Relaxed structures: P-43m Cu3TaSe4(110) on F-43m CdS(110)

1 cell of Cu3TaSe4(110) on 2 of CdS(110), with [001] along [001]; the film is strained by +4.3% and +4.3% in the plane and −2.7% along its normal. The learned potential PET-MAD placed the film on the substrate, for up to three pairs of terminations. DFT then relaxed up to 6 Å on each side of the interface, with the rest of the substrate held and the rest of the film rigid, and the same atoms of each slab alone.

The interface (22 Cd, 15 Cu, 22 S, 20 Se and 5 Ta atoms), relaxed in r2SCAN+rVV10:
84
Lattice="0 5.862 0 -8.2902 0 0 0 0 56" pbc="T T F"
S -6.21 1.59 6.93
S -2.065 1.59 6.93
Cd -8.283 0.443 7.578
Cd -4.138 0.443 7.578
Cd -6.213 2.965 9.027
Cd -2.067 2.965 9.027
S -8.285 4.418 9.196
S -4.14 4.418 9.196
S -6.214 1.511 11.167
S -2.069 1.511 11.167
Cd -8.287 0.048 11.261
Cd -4.142 0.048 11.261
Cd -6.218 2.931 13.271
Cd -2.072 2.931 13.271
S -4.145 4.396 13.271
S 0 4.396 13.271
Cd -4.145 0 15.344
Cd 0 0 15.344
S -6.218 1.466 15.344
S -2.072 1.466 15.344
Cd -6.218 2.931 17.417
Cd -2.072 2.931 17.417
S -4.145 4.396 17.417
S 0 4.396 17.417
Cd -4.145 0 19.489
Cd 0 0 19.489
S -6.218 1.466 19.489
S -2.072 1.466 19.489
Cd -6.218 2.931 21.562
Cd -2.072 2.931 21.562
S -4.145 4.396 21.562
S 0 4.396 21.562
Cd -4.159 0.049 23.588
Cd 0 0.018 23.603
S -6.232 1.499 23.648
S -2.071 1.489 23.639
Cd -2.126 3.006 25.701
S -8.284 4.386 25.666
S -4.18 4.449 25.655
Cd -6.188 2.909 25.789
Cd -8.177 0.353 27.336
Cd -4.248 0.196 27.602
S -2.067 1.494 27.724
S -6.222 1.648 27.944
Cu -2.608 2.514 29.586
Se -4.17 4.31 29.73
Se -6.167 1.405 31.681
Se -2.25 1.403 31.67
Ta -4.247 2.848 31.688
Cu -4.214 5.79 31.757
Cu -6.298 2.861 33.614
Cu -2.167 2.896 33.613
Se -0.084 4.253 33.566
Se -4.231 4.261 33.68
Se -6.395 1.385 35.539
Se -2.076 1.379 35.539
Ta -0.089 2.81 35.536
Cu -0.092 5.752 35.541
Se -4.227 4.255 37.435
Cu -6.303 2.877 37.473
Cu -2.152 2.874 37.472
Se -0.085 4.254 37.509
Se -6.221 1.379 39.407
Se -2.249 1.385 39.407
Ta -4.234 2.81 39.404
Cu -4.237 5.752 39.409
Cu -6.298 2.874 41.34
Cu -2.158 2.877 41.341
Se -0.082 4.255 41.303
Se -4.23 4.254 41.377
Se -6.395 1.385 43.275
Se -2.076 1.379 43.275
Ta -0.089 2.81 43.272
Cu -0.092 5.752 43.277
Cu -6.333 2.83 45.227
Cu -2.181 2.928 45.166
Se -4.268 4.238 45.161
Se -0.091 4.254 45.245
Se -2.199 1.392 47.066
Cu -4.202 5.769 47.084
Se -6.16 1.382 47.178
Ta -4.243 2.832 47.161
Cu -2.148 3.085 48.66
Se -4.023 4.362 49.084

The strained slab of P-43m Cu3TaSe4(110) alone (15 Cu, 20 Se and 5 Ta atoms), relaxed in r2SCAN+rVV10:
40
Lattice="0 5.862 0 -8.2902 0 0 0 0 33.6" pbc="T T F"
Se -4.058 4.337 7.123
Cu -2.189 3.027 7.502
Se -6.152 1.383 9.006
Se -2.188 1.373 9.133
Ta -4.229 2.828 9.065
Cu -4.198 5.759 9.116
Cu -6.311 2.816 10.968
Cu -2.183 2.9 11.025
Se -0.084 4.243 10.961
Se -4.261 4.24 11.063
Se -6.391 1.376 12.933
Se -2.072 1.371 12.933
Ta -0.085 2.802 12.93
Cu -0.089 5.743 12.935
Se -4.224 4.246 14.829
Cu -6.299 2.868 14.867
Cu -2.149 2.866 14.866
Se -0.081 4.245 14.903
Se -6.217 1.371 16.801
Se -2.246 1.376 16.801
Ta -4.23 2.802 16.798
Cu -4.234 5.743 16.803
Cu -6.294 2.866 18.734
Cu -2.154 2.868 18.735
Se -0.079 4.246 18.697
Se -4.226 4.245 18.771
Se -6.391 1.376 20.669
Se -2.072 1.371 20.669
Ta -0.085 2.802 20.666
Cu -0.089 5.743 20.671
Cu -6.329 2.822 22.62
Cu -2.178 2.919 22.561
Se -4.264 4.229 22.555
Se -0.087 4.245 22.64
Se -2.196 1.383 24.46
Cu -4.198 5.761 24.478
Se -6.156 1.373 24.573
Ta -4.239 2.823 24.555
Cu -2.144 3.077 26.053
Se -4.02 4.353 26.478
